Relaxed surfaces of AgCdGaTe3 (C2221)

Miller indices refer to the conventional cell with roughly a = 18.8 Å, b = 6.3 Å, c = 6.3 Å. A slab's termination, or an adsorbate's site, needn't be the most stable one. Unless it was free, the lattice is the bulk crystal's, which may come from another functional.

A (110) slab with O added as an adsorbate (4 Ag, 4 Cd, 4 Ga, 1 O and 12 Te atoms), relaxed in r2SCAN+rVV10 with the first 18 atoms held:
25
Lattice="6.3294 0 0 0 9.8268 0 0 0 27.5704" pbc="T T F"
Te 4.277 5.153 6.928
Ag 6.28 6.8 7.266
Te 1.819 8.418 8.131
Cd 5.976 3.676 8.585
Te 4.907 1.096 8.756
Ga 3.208 6.356 9.013
Ga 0.072 9.148 10.001
Te 1.803 4.395 10.141
Cd 3.278 2.032 10.829
Te 4.854 7.19 10.918
Te 1.472 0.257 12.022
Ag 0.034 5.184 12.147
Ag 3.199 8.134 12.923
Te 4.636 3.234 13.048
Cd 0.113 1.458 14.242
Te 1.689 6.128 14.152
Te 4.968 8.923 14.93
Ga 3.237 4.17 15.07
O 1.476 7.146 15.812
Te 1.774 2.345 16.289
Cd 2.667 9.441 16.498
Ga 6.131 7.332 16.672
Te 4.815 5.076 17.077
Ag 2.903 6.711 17.932
Te 1.031 8.497 18.657

A (110) slab with O added as an adsorbate (4 Ag, 4 Cd, 4 Ga, 1 O and 12 Te atoms), relaxed in r2SCAN+rVV10 with the first 18 atoms held:
25
Lattice="6.3294 0 0 0 9.8268 0 0 0 27.5704" pbc="T T F"
Te 4.277 5.153 6.928
Ag 6.28 6.8 7.266
Te 1.819 8.418 8.131
Cd 5.976 3.676 8.585
Te 4.907 1.096 8.756
Ga 3.208 6.356 9.013
Ga 0.072 9.148 10.001
Te 1.803 4.395 10.141
Cd 3.278 2.032 10.829
Te 4.854 7.19 10.918
Te 1.472 0.257 12.022
Ag 0.034 5.184 12.147
Ag 3.199 8.134 12.923
Te 4.636 3.234 13.048
Cd 0.113 1.458 14.242
Te 1.689 6.128 14.152
Te 4.968 8.923 14.93
Ga 3.237 4.17 15.07
Ga 0.06 6.937 16.055
Te 1.476 2.697 16.328
O 4.02 9.042 16.607
Cd 2.16 0.169 16.974
Te 4.829 5.022 16.961
Ag 3.113 6.917 17.623
Te 0.791 8.031 18.316

A (110) slab with O added as an adsorbate (4 Ag, 4 Cd, 4 Ga, 1 O and 12 Te atoms), relaxed in r2SCAN+rVV10 with the first 18 atoms held:
25
Lattice="6.3294 0 0 0 9.8268 0 0 0 27.5704" pbc="T T F"
Te 4.277 5.153 6.928
Ag 6.28 6.8 7.266
Te 1.819 8.418 8.131
Cd 5.976 3.676 8.585
Te 4.907 1.096 8.756
Ga 3.208 6.356 9.013
Ga 0.072 9.148 10.001
Te 1.803 4.395 10.141
Cd 3.278 2.032 10.829
Te 4.854 7.19 10.918
Te 1.472 0.257 12.022
Ag 0.034 5.184 12.147
Ag 3.199 8.134 12.923
Te 4.636 3.234 13.048
Cd 0.113 1.458 14.242
Te 1.689 6.128 14.152
Te 4.968 8.923 14.93
Ga 3.237 4.17 15.07
O 1.424 1.194 15.88
Ga 0.046 6.985 16.086
Cd 2.745 9.341 16.453
Te 2.317 2.641 16.918
Te 5.131 4.827 16.857
Ag 3.106 6.235 17.783
Te 1.18 7.971 18.246

A (110) slab with O added as an adsorbate (4 Ag, 4 Cd, 4 Ga, 1 O and 12 Te atoms), relaxed in r2SCAN+rVV10 with the first 18 atoms held:
25
Lattice="6.3294 0 0 0 9.8268 0 0 0 27.5704" pbc="T T F"
Te 4.277 5.153 6.928
Ag 6.28 6.8 7.266
Te 1.819 8.418 8.131
Cd 5.976 3.676 8.585
Te 4.907 1.096 8.756
Ga 3.208 6.356 9.013
Ga 0.072 9.148 10.001
Te 1.803 4.395 10.141
Cd 3.278 2.032 10.829
Te 4.854 7.19 10.918
Te 1.472 0.257 12.022
Ag 0.034 5.184 12.147
Ag 3.199 8.134 12.923
Te 4.636 3.234 13.048
Cd 0.113 1.458 14.242
Te 1.689 6.128 14.152
Te 4.968 8.923 14.93
Ga 3.237 4.17 15.07
Ga 0.031 6.901 16.08
Te 1.656 2.465 16.342
Cd 3.04 0.133 16.582
Te 4.972 4.803 16.938
Ag 3.633 6.843 17.752
O 2.494 8.609 18.145
Te 0.703 7.758 18.425

A (110) slab with S added as an adsorbate (4 Ag, 4 Cd, 4 Ga, 1 S and 12 Te atoms), relaxed in r2SCAN+rVV10 with the first 18 atoms held:
25
Lattice="6.3294 0 0 0 9.8268 0 0 0 27.5704" pbc="T T F"
Te 4.277 5.153 6.928
Ag 6.28 6.8 7.266
Te 1.819 8.418 8.131
Cd 5.976 3.676 8.585
Te 4.907 1.096 8.756
Ga 3.208 6.356 9.013
Ga 0.072 9.148 10.001
Te 1.803 4.395 10.141
Cd 3.278 2.032 10.829
Te 4.854 7.19 10.918
Te 1.472 0.257 12.022
Ag 0.034 5.184 12.147
Ag 3.199 8.134 12.923
Te 4.636 3.234 13.048
Cd 0.113 1.458 14.242
Te 1.689 6.128 14.152
Te 4.968 8.923 14.93
Ga 3.237 4.17 15.07
Ga 0.054 6.939 16.063
Te 1.694 2.43 16.321
Cd 3.167 0.131 16.729
Te 4.968 4.849 16.916
Ag 3.702 6.823 18.053
Te 0.459 7.714 18.534
S 2.671 8.789 18.884

A (110) slab with S added as an adsorbate (4 Ag, 4 Cd, 4 Ga, 1 S and 12 Te atoms), relaxed in r2SCAN+rVV10 with the first 18 atoms held:
25
Lattice="6.3294 0 0 0 9.8268 0 0 0 27.5704" pbc="T T F"
Te 4.277 5.153 6.928
Ag 6.28 6.8 7.266
Te 1.819 8.418 8.131
Cd 5.976 3.676 8.585
Te 4.907 1.096 8.756
Ga 3.208 6.356 9.013
Ga 0.072 9.148 10.001
Te 1.803 4.395 10.141
Cd 3.278 2.032 10.829
Te 4.854 7.19 10.918
Te 1.472 0.257 12.022
Ag 0.034 5.184 12.147
Ag 3.199 8.134 12.923
Te 4.636 3.234 13.048
Cd 0.113 1.458 14.242
Te 1.689 6.128 14.152
Te 4.968 8.923 14.93
Ga 3.237 4.17 15.07
Ga 0.026 6.962 15.995
Te 1.793 2.367 16.341
Cd 3.387 0.122 16.982
Te 4.853 5.023 16.994
Te 1.036 8.216 18.131
Ag 3.986 7.223 18.271
S 5.23 9.259 18.882

A (110) slab with S added as an adsorbate (4 Ag, 4 Cd, 4 Ga, 1 S and 12 Te atoms), relaxed in r2SCAN+rVV10 with the first 18 atoms held:
25
Lattice="6.3294 0 0 0 9.8268 0 0 0 27.5704" pbc="T T F"
Te 4.277 5.153 6.928
Ag 6.28 6.8 7.266
Te 1.819 8.418 8.131
Cd 5.976 3.676 8.585
Te 4.907 1.096 8.756
Ga 3.208 6.356 9.013
Ga 0.072 9.148 10.001
Te 1.803 4.395 10.141
Cd 3.278 2.032 10.829
Te 4.854 7.19 10.918
Te 1.472 0.257 12.022
Ag 0.034 5.184 12.147
Ag 3.199 8.134 12.923
Te 4.636 3.234 13.048
Cd 0.113 1.458 14.242
Te 1.689 6.128 14.152
Te 4.968 8.923 14.93
Ga 3.237 4.17 15.07
Ga 6.324 6.914 16.044
Te 1.744 2.431 16.28
Cd 3.137 0.022 16.729
Te 4.997 4.785 16.905
Ag 2.887 6.007 17.875
Te 0.75 7.372 18.546
S 1.899 9.459 18.798

A (110) slab with S added as an adsorbate (4 Ag, 4 Cd, 4 Ga, 1 S and 12 Te atoms), relaxed in r2SCAN+rVV10 with the first 18 atoms held:
25
Lattice="6.3294 0 0 0 9.8268 0 0 0 27.5704" pbc="T T F"
Te 4.277 5.153 6.928
Ag 6.28 6.8 7.266
Te 1.819 8.418 8.131
Cd 5.976 3.676 8.585
Te 4.907 1.096 8.756
Ga 3.208 6.356 9.013
Ga 0.072 9.148 10.001
Te 1.803 4.395 10.141
Cd 3.278 2.032 10.829
Te 4.854 7.19 10.918
Te 1.472 0.257 12.022
Ag 0.034 5.184 12.147
Ag 3.199 8.134 12.923
Te 4.636 3.234 13.048
Cd 0.113 1.458 14.242
Te 1.689 6.128 14.152
Te 4.968 8.923 14.93
Ga 3.237 4.17 15.07
Ga 6.326 6.9 16.029
Te 1.746 2.397 16.306
Cd 2.804 9.635 16.459
Te 5.022 4.815 16.903
Te 0.771 8.448 18.027
Ag 3.305 6.085 18.371
S 1.737 7.125 19.748

A (110) slab with S added as an adsorbate (4 Ag, 4 Cd, 4 Ga, 1 S and 12 Te atoms), relaxed in r2SCAN+rVV10 with the first 18 atoms held:
25
Lattice="6.3294 0 0 0 9.8268 0 0 0 27.5704" pbc="T T F"
Te 4.277 5.153 6.928
Ag 6.28 6.8 7.266
Te 1.819 8.418 8.131
Cd 5.976 3.676 8.585
Te 4.907 1.096 8.756
Ga 3.208 6.356 9.013
Ga 0.072 9.148 10.001
Te 1.803 4.395 10.141
Cd 3.278 2.032 10.829
Te 4.854 7.19 10.918
Te 1.472 0.257 12.022
Ag 0.034 5.184 12.147
Ag 3.199 8.134 12.923
Te 4.636 3.234 13.048
Cd 0.113 1.458 14.242
Te 1.689 6.128 14.152
Te 4.968 8.923 14.93
Ga 3.237 4.17 15.07
Ga 0.099 7.017 16.128
S 0.899 1.245 16.549
Cd 2.788 9.324 16.564
Te 5.306 4.766 16.739
Te 2.583 2.898 17.209
Ag 3.143 5.88 17.825
Te 1.344 7.741 18.324

A (110) slab (4 Ag, 4 Cd, 4 Ga and 12 Te atoms), relaxed in r2SCAN+rVV10 with the first 18 atoms held:
24
Lattice="6.3294 0 0 0 9.8268 0 0 0 27.5704" pbc="T T F"
Te 4.277 5.153 6.928
Ag 6.28 6.8 7.266
Te 1.819 8.418 8.131
Cd 5.976 3.676 8.585
Te 4.907 1.096 8.756
Ga 3.208 6.356 9.013
Ga 0.072 9.148 10.001
Te 1.803 4.395 10.141
Cd 3.278 2.032 10.829
Te 4.854 7.19 10.918
Te 1.472 0.257 12.022
Ag 0.034 5.184 12.147
Ag 3.199 8.134 12.923
Te 4.636 3.234 13.048
Cd 0.113 1.458 14.242
Te 1.689 6.128 14.152
Te 4.968 8.923 14.93
Ga 3.237 4.17 15.07
Ga 0.041 6.959 16.058
Te 1.748 2.392 16.312
Cd 2.812 9.638 16.481
Te 4.979 4.902 16.943
Ag 3.118 6.539 17.794
Te 1.105 8.17 18.14
